Relaxed crystal structures

Ru4SnGe3 (R3), relaxed in r2SCAN:
{"group": "R3", "cell": {"a": 6.911, "c": 8.74}, "sites": [["Ru", "3a", 0, 0, 0.14], ["Ru", "9b", 0.3324, 0.4126, 0.2914], ["Sn", "3a", 0, 0, 0.8457], ["Ge", "9b", 0.9465, 0.2217, 0.3946]]}

Ca3GeTe4 (R-3m), relaxed in r2SCAN:
{"group": "R-3m", "cell": {"a": 4.445, "c": 43.762}, "sites": [["Ca", "3a", 0, 0, 0], ["Ca", "6c", 0, 0, 0.2483], ["Ge", "3b", 0, 0, 0.5], ["Te", "6c", 0, 0, 0.1285], ["Te", "6c", 0, 0, 0.3759]]}

Sr3SnTe4 (R-3m), relaxed in r2SCAN+rVV10:
{"group": "R-3m", "cell": {"a": 4.662, "c": 45.804}, "sites": [["Sn", "3a", 0, 0, 0], ["Sr", "3b", 0, 0, 0.5], ["Sr", "6c", 0, 0, 0.2515], ["Te", "6c", 0, 0, 0.1242], ["Te", "6c", 0, 0, 0.3725]]}

Ca3SnTe4 (Cmcm), relaxed in r2SCAN+rVV10:
{"group": "Cmcm", "cell": {"a": 4.465, "b": 51.037, "c": 4.502}, "sites": [["Sn", "4c", 0, 0.0344, 0.25], ["Te", "4c", 0, 0.0941, 0.25], ["Ca", "4c", 0, 0.1568, 0.25], ["Te", "4c", 0, 0.2189, 0.25], ["Ca", "4c", 0, 0.2811, 0.25], ["Te", "4c", 0, 0.3433, 0.25], ["Ca", "4c", 0, 0.4059, 0.25], ["Te", "4c", 0, 0.4661, 0.25]]}
